Relaxed crystal structures

Nb4Rh4P4H (Pm), no spin, relaxed in r2SCAN:
{"group": "Pm", "cell": {"a": 6.354, "b": 3.813, "c": 7.153, "beta": 90.34}, "sites": [["Nb", "1a", 0.0306, 0, 0.1667], ["Nb", "1a", 0.5285, 0, 0.3273], ["Nb", "1b", 0.9693, 0.5, 0.8256], ["Nb", "1b", 0.4657, 0.5, 0.651], ["Rh", "1a", 0.1468, 0, 0.5653], ["Rh", "1a", 0.6428, 0, 0.9256], ["Rh", "1b", 0.8431, 0.5, 0.4284], ["Rh", "1b", 0.3579, 0.5, 0.0504], ["P", "1a", 0.2565, 0, 0.8832], ["P", "1a", 0.7802, 0, 0.622], ["P", "1b", 0.7379, 0.5, 0.1116], ["P", "1b", 0.2256, 0.5, 0.3595], ["H", "1a", 0.4333, 0, 0.5721]]}
